Relaxed structures from a DFT study of an O vacancy in amorphous Ga-Zn oxide (Ga:Zn = 1:5)

They can include metastable forms and reference structures, such as a clean host or a free molecule. Learned potentials proposed many of the starting structures, and made any amorphous part.

A periodic cell (Ga12O77Zn60, charge +2), relaxed in r2SCAN:
149
Lattice="12.2873 0 0 0 12.2873 0 0 0 12.2873" pbc="T T T"
Zn 11.372 5.78 0.054
O 7.252 8.642 0.113
Zn 11.145 0.536 0.2
Zn 8.081 0.912 0.389
O 0.972 6.168 0.362
O 9.801 6.958 0.425
O 5.001 10.895 0.409
Zn 2.197 12.001 0.502
Zn 3.82 9.555 0.76
O 3.606 1.055 0.878
O 9.707 1.748 0.924
O 4.06 5.963 1.033
O 12.271 8.811 1.06
O 1.54 3.272 1.217
Zn 8.755 5.39 1.201
Zn 2.322 5.066 1.308
Zn 9.143 10.425 1.428
O 10.687 4.577 1.547
O 7.631 11.693 1.539
Zn 5.539 4.705 1.567
Zn 1.411 7.542 1.627
Zn 12.176 10.549 1.8
O 10.656 11.612 1.769
O 7.089 5.929 1.923
Zn 10.676 7.941 1.864
Zn 7.238 7.972 1.946
Zn 4.742 12.066 1.865
O 2.924 8.579 2.035
Zn 2.903 2.273 2.213
Zn 12.174 3.327 2.263
O 1.432 11.447 2.386
O 9.018 8.825 2.538
Zn 4.222 7.167 2.633
O 5.607 8.537 2.729
Zn 10.002 0.924 2.767
O 4.276 3.594 2.828
O 2.132 6.13 3.091
O 5.643 0.872 3.202
Zn 2.357 9.953 3.32
Ga 7.234 12.171 3.348
O 11.681 1.616 3.423
O 4.016 10.983 3.514
Zn 10.725 5.188 3.649
O 11.11 7.073 3.58
Zn 0.924 0.421 3.824
O 6.848 3.69 3.752
O 8.486 1.057 3.902
Ga 5.442 2.587 3.905
Zn 6.839 5.639 3.917
O 2.562 1.524 3.966
O 0.17 4.081 4.021
Zn 3.414 4.975 4.074
Ga 5.26 9.696 4.072
O 4.945 6.139 4.261
Zn 0.712 6.827 4.258
Zn 9.349 8.025 4.284
O 6.832 10.658 4.344
O 1.367 8.811 4.554
Zn 8.261 2.893 4.723
O 9.899 3.857 4.709
O 8.291 6.501 4.732
Zn 3.862 0.25 4.769
Zn 1.58 3.008 4.852
Ga 11.189 2.633 5.017
O 5.004 1.975 5.647
O 4.515 8.843 5.565
Zn 0.502 10.063 5.718
O 1.033 11.984 5.677
O 2.897 4.116 5.753
Zn 4.92 6.909 6.033
Zn 7.598 10.212 6.05
O 10.251 1.158 6.141
O 0.301 2.24 6.122
O 0.474 6.261 6.071
Zn 2.562 8.388 6.104
O 8.992 8.802 6.112
O 4.231 11.613 6.489
Zn 8.084 6.878 6.589
O 11.219 10.741 6.561
Ga 11.796 0.295 6.695
O 8.056 2.887 6.69
Ga 3.9 2.927 6.811
Zn 11.112 6.237 6.78
O 7.492 12.011 6.894
Zn 5.7 0.518 7.008
Zn 1.878 5.345 7.005
Ga 8.649 1.156 7.077
O 3.178 6.837 7.109
O 6.324 6.593 7.326
O 1.769 9.754 7.28
Zn 4.721 9.892 7.277
Zn 2.404 11.769 7.268
Ga 10.196 9.472 7.351
O 2.785 1.661 7.582
O 9.482 5.799 7.597
O 6.617 9.433 7.645
Zn 0.972 2.391 7.929
O 11.263 8.064 7.934
Ga 8.889 3.971 7.96
O 4.426 3.953 8.211
O 12.155 0.81 8.497
O 1.26 4.216 8.533
Zn 5.895 5.076 8.496
O 10.469 3.318 8.589
Zn 0.549 9.08 8.617
O 9.436 10.249 8.815
Zn 7.553 10.597 8.777
O 5.476 0.96 8.882
O 8.534 1.275 8.934
Zn 6.096 7.936 8.875
Zn 3.229 7.368 8.993
O 4.332 8.993 9.029
O 7.539 4.266 9.225
Zn 3.603 1.102 9.342
Zn 10.367 6.945 9.273
O 2.521 11.749 9.291
Zn 10.462 1.605 9.509
Zn 2.997 4.064 9.539
Zn 11.831 4.252 9.564
Ga 7.007 0.767 9.862
O 8.71 7.494 10.011
O 1.645 8.267 10.026
Zn 0.708 12.082 9.99
O 5.964 6.419 10.129
Zn 3.107 10.067 10.066
O 12.068 10.296 10.096
O 3.078 5.862 10.264
Zn 7.86 5.833 10.417
O 11.659 6.024 10.363
Ga 10.26 10.753 10.369
O 7.282 11.332 10.483
O 2.961 2.46 10.67
Zn 1.285 6.466 10.737
O 10.24 0.217 10.829
O 11.746 3.066 11.136
Zn 7.087 3.484 11.077
O 6.754 1.628 11.498
Zn 4.663 5.838 11.453
Zn 0.694 9.296 11.536
Zn 1.227 2.449 11.688
Ga 8.869 8.227 11.68
O 8.612 4.482 11.757
O 0.704 0.528 11.857
Zn 4.501 2.279 11.936
O 9.769 9.812 11.879
O 2.372 10.265 11.881
O 5.417 3.972 12
Zn 6.704 10.451 12.083
Zn 10.167 3.338 12.209

A periodic cell (Ga12O77Zn60, charge +2), relaxed in HSE06:
149
Lattice="12.2873 0 0 0 12.2873 0 0 0 12.2873" pbc="T T T"
O 7.287 8.603 0.101
Zn 11.109 0.489 0.203
Zn 8.018 0.888 0.424
O 0.996 6.177 0.358
O 9.874 6.9 0.372
O 5.026 10.869 0.41
Zn 2.143 12.058 0.5
Zn 3.776 9.584 0.719
O 3.608 1.049 0.885
O 9.675 1.701 0.91
O 4.076 5.968 1.034
O 12.279 8.816 1.068
Zn 8.778 5.41 1.193
O 1.583 3.281 1.285
Zn 2.331 5.086 1.323
Zn 9.121 10.401 1.429
O 10.653 4.556 1.627
Zn 5.546 4.709 1.56
Zn 1.413 7.544 1.629
O 7.633 11.687 1.586
Zn 10.7 7.87 1.832
Zn 12.158 10.528 1.844
O 10.642 11.59 1.769
Zn 4.768 12.061 1.847
O 7.1 5.917 1.922
Zn 7.237 7.958 1.937
O 2.931 8.588 2.011
Zn 2.944 2.266 2.243
Zn 12.183 3.331 2.271
O 1.413 11.45 2.384
O 9.043 8.78 2.504
Zn 4.229 7.179 2.622
O 5.623 8.524 2.747
Zn 9.991 0.903 2.772
O 4.302 3.593 2.848
O 2.134 6.142 3.101
O 5.644 0.873 3.214
Zn 2.368 9.956 3.298
O 11.667 1.605 3.421
Ga 7.235 12.177 3.378
O 4.027 10.977 3.498
Zn 10.728 5.175 3.64
O 11.123 7.068 3.583
Zn 0.925 0.425 3.827
O 6.863 3.686 3.779
O 8.485 1.064 3.923
Ga 5.463 2.587 3.921
Zn 6.84 5.638 3.911
O 2.568 1.51 3.98
O 0.175 4.047 4.04
Zn 3.428 4.986 4.075
Ga 5.262 9.693 4.064
O 4.951 6.146 4.265
Zn 0.714 6.848 4.271
Zn 9.362 8.009 4.264
O 6.827 10.654 4.341
O 1.379 8.825 4.547
Zn 8.29 2.921 4.743
O 8.295 6.498 4.726
Zn 3.881 0.239 4.758
O 9.922 3.881 4.771
Zn 1.592 2.987 4.873
Ga 11.209 2.648 4.998
O 4.52 8.853 5.564
O 5.015 1.988 5.659
O 2.901 4.114 5.748
Zn 0.508 10.063 5.721
O 1.03 11.98 5.678
Zn 4.924 6.919 6.034
Zn 7.587 10.181 6.034
O 0.29 2.212 6.116
O 0.477 6.252 6.07
Zn 2.572 8.401 6.101
O 8.999 8.798 6.092
O 10.24 1.163 6.157
O 11.202 10.748 6.514
O 4.22 11.611 6.489
Zn 8.097 6.843 6.58
Ga 11.785 0.291 6.67
O 8.072 2.89 6.715
Ga 3.905 2.938 6.81
Zn 11.117 6.241 6.779
O 7.464 12.001 6.862
Zn 5.675 0.52 7.021
Ga 8.616 1.141 7.034
Zn 1.882 5.346 6.999
O 3.179 6.844 7.107
O 6.333 6.596 7.321
Ga 10.198 9.48 7.316
O 1.758 9.745 7.282
Zn 4.74 9.893 7.277
Zn 2.395 11.761 7.261
O 2.787 1.678 7.573
O 9.496 5.769 7.603
O 6.629 9.439 7.649
Zn 0.969 2.381 7.912
O 11.261 8.081 7.902
Ga 8.898 3.958 7.995
O 4.425 3.963 8.206
O 12.136 0.801 8.477
O 1.241 4.199 8.524
Zn 5.9 5.083 8.495
Zn 0.543 9.068 8.625
O 10.433 3.298 8.733
Zn 7.591 10.649 8.722
O 9.458 10.252 8.791
O 5.448 0.959 8.893
O 8.486 1.2 8.896
Zn 6.113 7.942 8.872
Zn 3.248 7.38 8.987
O 4.343 9.005 9.034
O 7.531 4.259 9.233
Zn 3.57 1.116 9.336
Zn 10.366 6.979 9.257
O 2.491 11.765 9.28
Zn 10.387 1.49 9.389
Zn 2.984 4.076 9.52
Zn 11.832 4.282 9.588
Ga 6.968 0.75 9.871
O 8.714 7.487 10.016
O 1.679 8.31 10.034
Zn 3.073 10.076 10.038
Zn 0.683 12.094 9.995
O 5.963 6.422 10.125
O 12.07 10.294 10.101
O 3.079 5.872 10.252
O 11.707 6.102 10.282
Zn 7.856 5.83 10.419
Ga 10.263 10.724 10.359
O 7.252 11.311 10.453
O 2.93 2.481 10.67
Zn 1.301 6.506 10.74
O 10.279 0.195 10.793
Zn 7.066 3.479 11.079
O 11.831 3.517 11.417
Zn 4.657 5.835 11.445
O 6.754 1.621 11.492
Zn 0.694 9.309 11.548
Zn 1.213 2.539 11.743
Ga 8.915 8.189 11.691
O 0.666 0.628 11.842
O 8.581 4.472 11.769
Zn 4.454 2.297 11.935
O 9.763 9.803 11.868
O 2.346 10.33 11.87
O 5.399 3.965 12.001
Zn 6.675 10.368 12.006
Zn 10.097 3.312 12.273
Zn 11.45 5.585 12.264

A periodic cell (Ga12O77Zn60, charge +2), relaxed in r2SCAN:
149
Lattice="12.2873 0 0 0 12.2873 0 0 0 12.2873" pbc="T T T"
Zn 11.493 5.634 0.037
O 7.208 8.601 0.077
Zn 8.381 0.789 0.246
O 1.049 6.21 0.334
O 9.845 6.968 0.305
Zn 11.18 0.687 0.376
O 4.979 10.958 0.441
Zn 2.164 12.085 0.436
Zn 3.734 9.643 0.633
O 3.57 1.149 0.929
O 4.07 5.832 1.021
O 12.27 8.881 1.019
O 9.669 2.032 1.08
Zn 8.779 5.47 1.089
Zn 2.268 5.069 1.389
Zn 9.276 10.437 1.41
O 7.694 11.636 1.423
O 1.422 3.319 1.54
Zn 5.584 4.622 1.538
Zn 1.436 7.652 1.481
O 10.633 4.721 1.638
O 10.729 11.667 1.679
Zn 10.705 7.914 1.761
O 7.121 5.891 1.895
Zn 7.251 7.933 1.9
O 3.031 8.507 1.904
Zn 4.74 12.143 1.88
Zn 12.163 10.447 2.159
O 1.637 11.338 2.173
Zn 2.856 2.287 2.387
Zn 11.765 3.221 2.411
O 9.03 8.81 2.466
Zn 4.213 7.027 2.618
O 5.657 8.29 2.838
Zn 8.832 2.586 2.917
O 4.427 3.468 2.862
O 2.224 6.079 3.159
Zn 2.486 9.89 3.208
O 5.786 0.77 3.294
Ga 7.381 12.034 3.273
O 7.176 3.5 3.428
O 12.05 1.668 3.536
O 11.118 7.169 3.54
O 4.149 10.887 3.476
Zn 10.598 0.181 3.567
Zn 1.029 0.137 3.708
O 8.786 0.798 3.725
Zn 10.192 5.468 3.683
Ga 5.7 2.546 3.905
Zn 6.976 5.468 3.856
O 2.632 1.309 4.037
O 10.208 3.59 4.007
Ga 5.364 9.593 4.034
O 11.835 10.991 4.025
Zn 3.449 4.8 4.091
Zn 0.739 6.968 4.14
O 6.992 10.483 4.227
O 5.081 5.872 4.307
Zn 9.407 8.195 4.254
O 1.499 8.805 4.474
O 8.562 6.363 4.612
Zn 4.055 0.163 4.696
Zn 1.283 2.303 5.096
Zn 0.504 10.207 5.516
Ga 10.549 2.72 5.578
O 2.622 3.886 5.585
O 4.6 8.81 5.559
O 5.132 2.151 5.671
O 0.391 6.145 5.834
O 1.004 0.186 5.974
Zn 4.913 6.851 5.955
Zn 2.601 8.412 6.04
O 10.276 0.872 6.099
O 8.989 8.842 6.089
Zn 7.562 10.321 6.074
O 12.199 3.005 6.253
O 7.363 12.252 6.412
Zn 8.167 6.801 6.49
O 4.246 11.683 6.482
O 8.915 3.009 6.584
Ga 3.816 2.985 6.7
Zn 1.774 5.253 6.804
Zn 11.201 6.372 6.819
Ga 11.732 0.13 6.944
Ga 8.605 1.156 6.932
Zn 5.66 0.642 7.019
O 3.119 6.777 6.975
O 11.475 10.597 6.985
O 1.818 9.858 7.098
O 6.396 6.598 7.218
Zn 4.7 9.94 7.212
Zn 2.416 11.882 7.24
Ga 10.137 9.445 7.414
O 2.711 1.794 7.606
O 9.557 5.829 7.612
O 6.622 9.5 7.62
Zn 0.848 2.476 7.895
O 11.253 8.066 7.95
O 4.327 4.072 8.074
Ga 9.024 4.065 8.113
Zn 5.861 5.082 8.394
O 1.218 4.302 8.51
Zn 0.506 9.328 8.464
O 11.994 0.96 8.617
Zn 5.995 7.894 8.75
O 8.457 1.135 8.769
Zn 3.126 7.376 8.841
O 9.393 10.322 8.844
O 5.438 0.993 8.905
O 4.284 8.981 8.906
O 7.485 4.253 9.113
Zn 7.496 10.22 9.069
O 10.353 3.401 9.157
Zn 10.353 7.006 9.339
O 2.487 11.839 9.254
Zn 3.553 1.22 9.351
Zn 2.949 4.161 9.474
Zn 10.242 1.537 9.55
Zn 11.939 4.351 9.674
Ga 6.977 0.679 9.848
O 8.634 7.559 9.939
O 1.589 8.431 9.876
Zn 3.021 10.072 9.925
O 5.895 6.4 10.033
Zn 0.737 12.239 10.036
O 12.018 10.502 10.097
O 3.045 5.968 10.217
Zn 7.772 5.876 10.344
O 11.703 6.176 10.35
Ga 10.213 10.865 10.422
O 7.22 11.267 10.544
O 2.877 2.594 10.687
Zn 1.285 6.661 10.715
Zn 7.094 3.448 11.003
O 10.009 0.32 11.061
O 7.034 1.607 11.427
Zn 4.615 5.824 11.416
O 11.897 3.633 11.514
Zn 0.615 9.454 11.51
O 8.555 4.57 11.649
Ga 8.839 8.229 11.647
O 2.343 10.363 11.748
O 0.661 0.751 11.85
O 9.74 9.812 11.838
Zn 1.238 2.65 11.915
O 5.439 3.953 11.925
Zn 4.338 2.42 12.013
Zn 10.079 3.423 12.091
Zn 6.716 10.47 12.248

A periodic cell (Ga12O77Zn60, charge +2), relaxed in r2SCAN:
149
Lattice="12.2873 0 0 0 12.2873 0 0 0 12.2873" pbc="T T T"
Zn 11.479 5.65 0.036
O 7.192 8.623 0.064
Zn 8.364 0.802 0.237
O 1.04 6.207 0.348
O 9.824 6.985 0.291
Zn 11.152 0.676 0.392
O 4.967 10.98 0.423
Zn 2.128 12.096 0.49
Zn 3.736 9.658 0.645
O 3.545 1.168 0.948
O 4.052 5.816 1.028
O 12.25 8.901 1.023
O 9.659 2.027 1.091
Zn 8.761 5.482 1.074
Zn 2.238 5.063 1.421
Zn 9.241 10.437 1.396
O 7.668 11.653 1.419
Zn 5.578 4.617 1.544
Zn 1.419 7.674 1.456
O 1.365 3.309 1.592
O 10.608 4.733 1.612
O 10.698 11.655 1.695
Zn 10.684 7.922 1.752
O 7.107 5.904 1.882
Zn 7.229 7.942 1.884
O 3.002 8.529 1.904
Zn 4.731 12.159 1.868
Zn 12.138 10.446 2.193
O 1.578 11.399 2.244
Zn 2.836 2.297 2.412
Zn 11.728 3.215 2.457
O 9.009 8.814 2.46
Zn 4.183 7.033 2.609
O 5.625 8.3 2.808
Zn 8.816 2.594 2.92
O 4.408 3.471 2.879
O 2.242 6.083 3.178
Zn 2.453 9.918 3.208
O 5.748 0.776 3.311
Ga 7.344 12.039 3.271
O 7.154 3.513 3.395
O 11.122 7.182 3.532
O 4.136 10.885 3.456
Zn 10.509 0.093 3.602
O 8.736 0.81 3.74
O 11.872 1.658 3.674
Zn 10.175 5.494 3.682
Zn 0.932 0.183 3.795
Zn 6.977 5.484 3.845
Ga 5.692 2.558 3.918
O 10.204 3.624 3.973
Ga 5.347 9.589 4.024
O 2.61 1.312 4.059
Zn 3.47 4.817 4.112
Zn 0.743 6.974 4.136
O 11.772 10.939 4.061
Zn 9.412 8.22 4.249
O 6.972 10.483 4.22
O 5.098 5.886 4.319
O 1.505 8.807 4.482
O 8.554 6.389 4.601
Zn 4.04 0.145 4.685
Zn 1.462 2.292 5.273
Ga 10.695 2.585 5.413
Zn 0.507 10.185 5.532
O 2.702 3.926 5.644
O 4.603 8.812 5.559
O 5.17 2.181 5.697
O 0.425 6.152 5.838
O 1.028 0.127 5.983
Zn 4.933 6.86 5.967
Zn 2.613 8.398 6.039
O 10.315 0.79 6.076
O 9.004 8.86 6.084
Zn 7.568 10.323 6.063
O 12.26 2.961 6.253
O 7.391 12.248 6.409
O 9.022 2.971 6.511
Zn 8.178 6.803 6.487
O 4.262 11.683 6.472
Ga 3.882 3.007 6.761
Zn 1.798 5.273 6.835
Zn 11.219 6.361 6.805
Ga 8.649 1.159 6.891
Ga 11.763 0.106 6.975
Zn 5.687 0.638 6.998
O 3.147 6.785 7.004
O 11.525 10.57 7.042
O 1.853 9.836 7.119
O 6.412 6.607 7.23
Zn 4.706 9.936 7.219
Zn 2.442 11.845 7.259
Ga 10.149 9.44 7.418
O 2.707 1.81 7.583
O 9.574 5.825 7.585
O 6.627 9.495 7.61
O 11.264 8.055 7.946
Zn 0.83 2.496 7.955
Ga 9.07 4.034 8.035
O 4.367 4.056 8.16
Zn 5.901 5.087 8.405
O 1.231 4.32 8.532
Zn 0.515 9.328 8.474
O 12.011 0.956 8.634
O 8.472 1.147 8.738
Zn 6.016 7.898 8.772
O 9.398 10.327 8.838
O 5.438 1.002 8.881
Zn 3.145 7.402 8.864
O 4.306 9.002 8.938
Zn 7.498 10.242 9.045
O 10.389 3.402 9.118
O 7.539 4.242 9.07
Zn 3.555 1.235 9.341
Zn 10.359 7.003 9.327
O 2.494 11.85 9.268
Zn 2.95 4.181 9.514
Zn 10.239 1.554 9.552
Zn 11.936 4.372 9.686
Ga 6.987 0.699 9.814
O 8.636 7.562 9.918
O 1.599 8.452 9.9
O 5.924 6.391 10.047
Zn 3.031 10.088 9.958
O 12.014 10.514 10.11
Zn 0.746 12.242 10.065
O 3.055 5.991 10.238
Zn 7.816 5.855 10.309
O 11.708 6.196 10.359
Ga 10.207 10.878 10.418
O 7.218 11.287 10.521
O 2.858 2.592 10.698
Zn 1.29 6.674 10.729
Zn 7.096 3.457 10.983
O 10.001 0.333 11.059
O 7.035 1.616 11.4
Zn 4.633 5.826 11.428
O 11.895 3.64 11.515
Zn 0.605 9.474 11.521
O 8.56 4.564 11.639
Ga 8.818 8.239 11.626
O 9.716 9.824 11.827
O 2.326 10.391 11.779
O 0.639 0.755 11.878
Zn 1.217 2.651 11.939
O 5.443 3.947 11.928
Zn 4.324 2.427 12.018
Zn 10.085 3.43 12.125
Zn 6.702 10.491 12.219

A periodic cell (Ga12O77Zn60, charge +2), relaxed in HSE06:
149
Lattice="12.2873 0 0 0 12.2873 0 0 0 12.2873" pbc="T T T"
Zn 11.502 5.635 0.043
O 7.217 8.613 0.087
Zn 8.377 0.798 0.258
O 1.052 6.221 0.337
O 9.852 6.978 0.314
Zn 11.175 0.678 0.371
Zn 2.168 12.088 0.434
O 4.984 10.945 0.476
Zn 3.726 9.64 0.627
O 3.575 1.151 0.931
O 4.073 5.84 1.024
O 12.28 8.879 1.034
O 9.669 2.026 1.094
Zn 8.771 5.49 1.077
Zn 2.265 5.082 1.394
Zn 9.274 10.441 1.412
O 7.699 11.641 1.43
O 1.436 3.325 1.539
Zn 5.579 4.631 1.539
Zn 1.441 7.646 1.505
O 10.624 4.723 1.648
O 10.736 11.659 1.677
Zn 10.708 7.919 1.774
O 7.122 5.894 1.906
Zn 7.248 7.944 1.906
O 3.038 8.508 1.909
Zn 4.734 12.146 1.894
Zn 12.176 10.454 2.162
O 1.653 11.329 2.17
Zn 2.867 2.288 2.389
Zn 11.777 3.233 2.413
O 9.035 8.816 2.474
Zn 4.225 7.037 2.615
O 4.428 3.474 2.869
O 5.667 8.296 2.863
Zn 8.833 2.582 2.952
O 2.202 6.088 3.158
Zn 2.497 9.883 3.212
O 5.794 0.778 3.295
Ga 7.38 12.038 3.275
O 7.173 3.499 3.447
O 12.061 1.675 3.525
O 11.114 7.167 3.549
O 4.15 10.891 3.497
Zn 10.611 0.191 3.551
Zn 1.034 0.144 3.687
O 8.791 0.785 3.729
Zn 10.188 5.466 3.696
Ga 5.696 2.549 3.908
Zn 6.97 5.468 3.862
O 2.633 1.305 4.036
O 10.214 3.587 4.025
Ga 5.365 9.602 4.044
O 11.853 11.008 4.024
Zn 3.44 4.813 4.088
Zn 0.731 6.973 4.175
O 6.984 10.499 4.237
O 5.07 5.879 4.31
Zn 9.409 8.188 4.259
O 1.497 8.811 4.486
O 8.559 6.362 4.623
Zn 4.055 0.167 4.71
Zn 1.279 2.291 5.098
Zn 0.502 10.217 5.522
Ga 10.546 2.727 5.597
O 2.622 3.888 5.581
O 4.598 8.819 5.567
O 5.127 2.157 5.67
O 0.363 6.109 5.837
O 1.006 0.186 5.983
Zn 4.9 6.857 5.958
Zn 2.606 8.434 6.05
O 10.274 0.885 6.116
O 8.999 8.853 6.095
Zn 7.567 10.329 6.077
O 12.198 2.989 6.257
O 7.367 12.259 6.433
Zn 8.166 6.795 6.499
O 4.25 11.69 6.497
O 8.916 3.013 6.599
Ga 3.813 2.992 6.694
Zn 1.765 5.247 6.803
Zn 11.201 6.397 6.844
Ga 11.733 0.136 6.941
Ga 8.606 1.162 6.94
Zn 5.661 0.655 7.025
O 3.101 6.785 6.976
O 11.466 10.607 6.979
O 1.809 9.861 7.115
O 6.388 6.599 7.214
Zn 4.719 9.946 7.218
Zn 2.416 11.88 7.246
Ga 10.14 9.456 7.415
O 2.714 1.804 7.601
O 9.554 5.83 7.626
O 6.632 9.506 7.632
Zn 0.85 2.475 7.894
O 11.247 8.078 7.961
O 4.328 4.077 8.061
Ga 9.025 4.068 8.125
Zn 5.865 5.081 8.395
O 1.205 4.297 8.518
Zn 0.504 9.328 8.48
O 11.996 0.954 8.615
Zn 5.987 7.893 8.742
O 8.457 1.131 8.771
Zn 3.119 7.38 8.844
O 5.445 1.016 8.91
O 4.283 8.979 8.905
O 9.412 10.325 8.854
O 7.487 4.257 9.117
Zn 7.522 10.238 9.066
O 10.35 3.396 9.156
Zn 3.555 1.226 9.339
O 2.489 11.848 9.258
Zn 10.356 7.015 9.354
Zn 10.243 1.529 9.538
Zn 2.944 4.161 9.457
Zn 11.925 4.347 9.69
Ga 6.977 0.69 9.851
O 1.588 8.428 9.887
Zn 3.019 10.078 9.915
O 5.894 6.402 10.031
O 8.644 7.562 9.963
Zn 0.736 12.24 10.037
O 12.025 10.501 10.111
O 3.046 5.963 10.213
Zn 7.769 5.883 10.338
O 11.706 6.174 10.35
Ga 10.226 10.865 10.431
O 7.181 11.276 10.532
O 2.877 2.598 10.684
Zn 1.289 6.652 10.718
Zn 7.092 3.457 11.014
O 10.017 0.316 11.056
O 7.05 1.616 11.423
Zn 4.611 5.821 11.413
O 11.886 3.636 11.533
Zn 0.629 9.454 11.521
O 8.553 4.579 11.652
Ga 8.843 8.235 11.663
O 2.353 10.365 11.742
O 9.737 9.817 11.838
O 0.663 0.752 11.853
Zn 1.231 2.65 11.921
O 5.437 3.954 11.935
Zn 4.328 2.425 12.005
Zn 10.069 3.432 12.13
Zn 6.711 10.481 12.244

A periodic cell (Ga12O77Zn60, charge +2), relaxed in r2SCAN:
149
Lattice="12.2873 0 0 0 12.2873 0 0 0 12.2873" pbc="T T T"
Zn 11.453 5.703 0.02
O 7.188 8.599 0.08
Zn 8.316 0.664 0.194
O 1.034 6.205 0.333
O 9.826 7.001 0.294
Zn 2.33 12.052 0.339
O 4.943 10.944 0.401
Zn 11.453 0.576 0.519
Zn 3.752 9.587 0.657
O 3.654 1.155 0.921
O 8.865 2.359 0.992
O 4.088 5.927 1.041
O 12.24 8.856 0.989
Zn 8.781 5.508 1.087
Zn 9.143 10.297 1.339
Zn 2.325 5.134 1.38
Zn 1.427 7.67 1.442
O 7.626 11.574 1.427
O 1.529 3.382 1.515
O 10.623 11.469 1.545
O 10.652 4.746 1.618
Zn 5.525 4.698 1.665
Zn 10.686 7.906 1.775
Zn 7.22 7.907 1.905
O 2.994 8.515 1.947
Zn 4.789 12.13 1.864
O 7.148 5.875 1.964
O 1.656 11.303 2.032
Zn 12.169 10.422 2.119
Zn 2.963 2.332 2.335
Zn 11.889 3.318 2.259
O 11.834 1.42 2.381
O 8.996 8.741 2.503
Zn 4.184 7.066 2.692
O 5.631 8.344 2.815
O 4.457 3.493 2.949
Zn 8.781 2.623 2.961
O 2.256 6.086 3.197
Zn 2.458 9.942 3.201
Zn 10.505 0.114 3.334
Zn 0.964 0.345 3.305
O 5.792 0.792 3.299
Ga 7.368 12.033 3.263
O 11.14 7.132 3.541
O 4.142 10.912 3.456
O 8.784 0.79 3.702
O 7.21 3.524 3.68
Zn 10.235 5.398 3.704
Zn 6.993 5.48 3.943
O 11.933 11.202 3.93
O 2.544 1.3 3.962
Ga 5.723 2.546 3.974
O 10.391 3.477 3.952
Ga 5.351 9.619 4.045
Zn 0.767 6.998 4.136
Zn 3.452 4.82 4.156
O 5.089 5.917 4.325
Zn 9.425 8.134 4.282
O 6.972 10.515 4.261
O 1.469 8.873 4.481
Zn 3.999 0.162 4.679
O 8.635 6.302 4.654
Zn 1.57 2.106 5.441
Zn 0.543 10.355 5.46
Ga 10.573 2.719 5.619
O 4.583 8.823 5.554
O 5.091 2.089 5.694
O 2.697 3.886 5.658
O 0.487 6.197 5.859
Zn 4.931 6.883 5.987
Zn 2.567 8.405 6.046
O 1.034 0.163 6.051
O 9.015 8.84 6.104
Zn 7.598 10.319 6.079
O 10.287 0.886 6.153
O 12.276 2.91 6.197
O 8.942 3.028 6.544
Zn 8.216 6.798 6.531
O 4.245 11.652 6.452
O 7.425 12.24 6.513
Ga 3.893 3.007 6.788
Zn 11.288 6.458 6.816
Zn 1.825 5.253 6.85
O 11.481 10.604 6.915
Ga 11.737 0.134 6.988
Zn 5.673 0.583 6.986
Ga 8.634 1.191 7.008
O 3.148 6.793 6.997
O 1.829 9.849 7.119
O 6.431 6.645 7.216
Zn 4.726 9.91 7.219
Zn 2.445 11.807 7.277
Ga 10.149 9.486 7.433
O 2.67 1.831 7.574
O 9.662 5.86 7.577
O 6.658 9.541 7.652
Zn 0.763 2.524 7.983
O 11.252 8.106 7.995
O 4.371 4.103 8.135
Ga 9.106 4.099 8.065
Zn 5.938 5.083 8.382
Zn 0.526 9.304 8.463
O 1.248 4.313 8.568
O 11.994 0.949 8.664
O 5.404 1.007 8.845
Zn 6.112 7.906 8.799
O 9.425 10.444 8.829
O 8.456 1.234 8.856
Zn 3.206 7.348 8.876
O 4.343 8.961 8.921
O 10.498 3.368 8.987
O 7.576 4.3 8.974
Zn 7.516 10.411 9.025
Zn 3.531 1.233 9.335
Zn 10.333 6.975 9.324
O 2.54 11.818 9.263
Zn 2.993 4.168 9.534
Zn 10.259 1.592 9.653
Zn 11.947 4.347 9.749
Ga 6.909 0.819 9.852
O 8.588 7.484 9.89
O 1.598 8.407 9.865
Zn 3.07 10.033 9.921
O 5.919 6.385 10.042
Zn 0.777 12.208 10.011
O 12.011 10.514 10.117
Zn 7.767 5.723 10.313
O 3.082 5.968 10.271
O 11.7 6.172 10.361
Ga 10.216 10.927 10.459
O 7.265 11.397 10.557
O 3.008 2.588 10.717
Zn 1.304 6.651 10.713
O 10.047 0.39 11.202
O 6.686 1.561 11.521
Zn 4.694 5.81 11.452
Zn 0.633 9.44 11.489
O 11.901 3.529 11.556
O 8.686 4.607 11.632
Ga 8.781 8.187 11.572
O 2.385 10.288 11.722
O 0.81 0.724 11.793
O 9.646 9.786 11.753
Zn 4.612 2.281 11.924
Zn 1.346 2.625 11.92
Zn 7.324 3.324 11.865
O 5.516 3.986 12.116
Zn 6.665 10.452 12.164
Zn 10.162 3.33 12.275
